Relaxed structures: Pd(111) on InTaO4(010) (wolframite structure)

The metal film is strained to fit the substrate, and the learned potential PET-MAD placed it. DFT then relaxed the substrate's upper half and the film's two nearest planes, with the rest of the film rigid.

The strained film alone (60 Pd atoms), relaxed in r2SCAN+rVV10:
60
Lattice="-0.2189 9.6596 0 -10.3097 0 0 0 0 30.0544" pbc="T T F"
Pd -4.096 0.54 17.822
Pd -6.863 1.202 17.821
Pd -9.635 1.86 17.818
Pd -2.081 2.493 17.817
Pd -4.829 3.118 17.82
Pd -7.6 3.784 17.82
Pd -10.371 4.437 17.817
Pd -2.831 5.05 17.821
Pd -5.605 5.691 17.833
Pd -8.37 6.36 17.827
Pd -0.826 7.003 17.818
Pd -3.574 7.623 17.827
Pd -6.349 8.274 17.826
Pd -9.111 8.938 17.815
Pd -1.56 9.583 17.827
Pd -0.291 8.575 20.049
Pd -5.589 0.199 20.054
Pd -8.357 0.843 20.053
Pd -0.808 1.482 20.059
Pd -3.568 2.124 20.058
Pd -6.331 2.777 20.052
Pd -9.1 3.418 20.052
Pd -1.549 4.054 20.053
Pd -4.315 4.704 20.055
Pd -7.089 5.349 20.066
Pd -9.85 5.999 20.057
Pd -2.302 6.627 20.062
Pd -5.066 7.282 20.057
Pd -7.832 7.93 20.056
Pd -3.043 9.206 20.059
Pd -9.862 0.478 22.265
Pd -2.316 1.122 22.265
Pd -5.08 1.766 22.265
Pd -7.844 2.41 22.265
Pd -0.298 3.054 22.265
Pd -3.062 3.698 22.265
Pd -5.826 4.342 22.265
Pd -8.589 4.986 22.265
Pd -1.044 5.63 22.265
Pd -3.808 6.273 22.265
Pd -6.571 6.917 22.265
Pd -9.335 7.561 22.265
Pd -1.789 8.205 22.265
Pd -4.553 8.849 22.265
Pd -7.317 9.493 22.265
Pd -1.146 0.048 24.512
Pd -3.91 0.692 24.512
Pd -6.674 1.336 24.512
Pd -9.438 1.98 24.512
Pd -1.892 2.624 24.512
Pd -4.656 3.268 24.512
Pd -7.42 3.912 24.512
Pd -10.183 4.556 24.512
Pd -2.638 5.2 24.512
Pd -5.401 5.844 24.512
Pd -8.165 6.488 24.512
Pd -0.62 7.132 24.512
Pd -3.383 7.776 24.512
Pd -6.147 8.42 24.512
Pd -8.911 9.064 24.512

The substrate's slab alone (16 In, 64 O and 16 Ta atoms), relaxed in r2SCAN+rVV10:
96
Lattice="-0.2189 9.6596 0 -10.3097 0 0 0 0 30.0544" pbc="T T F"
O -7.448 1.256 5.5
O -2.293 1.256 5.5
O -5.545 3.577 5.501
O -0.39 3.577 5.501
O -7.558 6.086 5.5
O -2.403 6.086 5.5
O -5.654 8.406 5.501
O -0.499 8.406 5.501
In -9.018 0.001 6.025
In -3.864 0.001 6.025
In -9.128 4.831 6.025
In -3.973 4.831 6.025
Ta -6.496 2.417 6.626
Ta -1.342 2.417 6.626
Ta -6.606 7.246 6.626
Ta -1.451 7.246 6.626
O -10.067 1.354 7.151
O -4.913 1.354 7.151
O -8.081 3.478 7.151
O -2.926 3.478 7.151
O -10.177 6.184 7.151
O -5.022 6.184 7.151
O -8.19 8.308 7.151
O -3.035 8.308 7.151
O -7.455 1.372 8.291
O -2.3 1.372 8.291
O -5.54 3.458 8.292
O -0.385 3.458 8.292
O -7.564 6.202 8.291
O -2.409 6.202 8.291
O -5.65 8.288 8.292
O -0.495 8.288 8.292
Ta -9.075 2.415 8.741
Ta -3.92 2.415 8.741
Ta -9.184 7.244 8.741
Ta -4.03 7.244 8.741
In -6.443 0 9.555
In -1.289 0 9.555
In -6.553 4.83 9.555
In -1.398 4.83 9.555
O -9.827 1.162 9.925
O -4.672 1.162 9.925
O -8.325 3.667 9.925
O -3.17 3.667 9.925
O -9.936 5.992 9.925
O -4.782 5.992 9.925
O -8.434 8.497 9.925
O -3.279 8.497 9.925
O -7.25 1.163 11.269
O -2.096 1.163 11.269
O -5.746 3.666 11.269
O -0.591 3.666 11.269
O -7.36 5.993 11.269
O -2.205 5.993 11.269
O -5.856 8.495 11.269
O -0.701 8.495 11.269
In -9.021 -0.001 11.653
In -3.866 -0.001 11.653
In -9.13 4.829 11.653
In -3.976 4.829 11.653
Ta -6.498 2.414 12.454
Ta -1.343 2.414 12.454
Ta -6.608 7.244 12.454
Ta -1.453 7.244 12.454
O -10.036 1.372 12.91
O -4.881 1.372 12.91
O -8.115 3.457 12.91
O -2.96 3.457 12.91
O -10.145 6.201 12.91
O -4.99 6.201 12.91
O -8.225 8.287 12.91
O -3.07 8.287 12.91
O -7.493 1.351 14.045
O -2.338 1.351 14.045
O -5.503 3.478 14.045
O -0.348 3.478 14.045
O -7.602 6.181 14.045
O -2.448 6.181 14.045
O -5.613 8.307 14.045
O -0.458 8.307 14.045
Ta -9.075 2.414 14.574
Ta -3.921 2.414 14.574
Ta -9.185 7.244 14.574
Ta -4.03 7.244 14.574
In -6.443 -0.001 15.172
In -1.288 -0.001 15.172
In -6.553 4.829 15.172
In -1.398 4.829 15.172
O -10.028 1.255 15.699
O -4.873 1.255 15.699
O -8.123 3.574 15.699
O -2.968 3.574 15.699
O -10.137 6.085 15.699
O -4.983 6.085 15.699
O -8.232 8.403 15.699
O -3.078 8.403 15.699

The strained film alone (60 Pd atoms), relaxed in r2SCAN+rVV10:
60
Lattice="-0.2189 9.6596 0 -10.3097 0 0 0 0 30.0544" pbc="T T F"
Pd -4.338 0.298 18.011
Pd -7.102 0.942 18.011
Pd -9.866 1.586 18.011
Pd -2.32 2.23 18.011
Pd -5.084 2.874 18.011
Pd -7.848 3.518 18.011
Pd -0.302 4.162 18.011
Pd -3.066 4.806 18.011
Pd -5.829 5.45 18.011
Pd -8.593 6.094 18.011
Pd -1.047 6.738 18.011
Pd -3.811 7.382 18.011
Pd -6.575 8.026 18.011
Pd -9.339 8.67 18.011
Pd -1.793 9.314 18.011
Pd -8.619 0.566 20.26
Pd -1.073 1.21 20.26
Pd -3.837 1.854 20.26
Pd -6.6 2.498 20.26
Pd -9.364 3.142 20.26
Pd -1.818 3.785 20.26
Pd -4.582 4.429 20.26
Pd -7.346 5.073 20.26
Pd -10.11 5.717 20.26
Pd -2.564 6.361 20.26
Pd -5.328 7.005 20.26
Pd -8.092 7.649 20.26
Pd -0.546 8.293 20.26
Pd -3.31 8.937 20.26
Pd -6.074 9.581 20.26
Pd -10.147 0.182 22.475
Pd -2.601 0.826 22.475
Pd -5.365 1.47 22.475
Pd -8.129 2.114 22.475
Pd -0.583 2.758 22.475
Pd -3.347 3.402 22.475
Pd -6.11 4.046 22.475
Pd -8.874 4.69 22.475
Pd -1.328 5.334 22.475
Pd -4.092 5.978 22.475
Pd -6.856 6.622 22.475
Pd -9.62 7.266 22.475
Pd -2.074 7.91 22.475
Pd -4.838 8.554 22.475
Pd -7.602 9.198 22.475
Pd -4.195 0.397 24.722
Pd -6.959 1.041 24.722
Pd -9.722 1.685 24.722
Pd -2.177 2.329 24.722
Pd -4.94 2.973 24.722
Pd -7.704 3.617 24.722
Pd -0.158 4.261 24.722
Pd -2.922 4.905 24.722
Pd -5.686 5.549 24.722
Pd -8.45 6.193 24.722
Pd -0.904 6.837 24.722
Pd -3.668 7.481 24.722
Pd -6.432 8.125 24.722
Pd -9.196 8.769 24.722
Pd -1.65 9.412 24.722
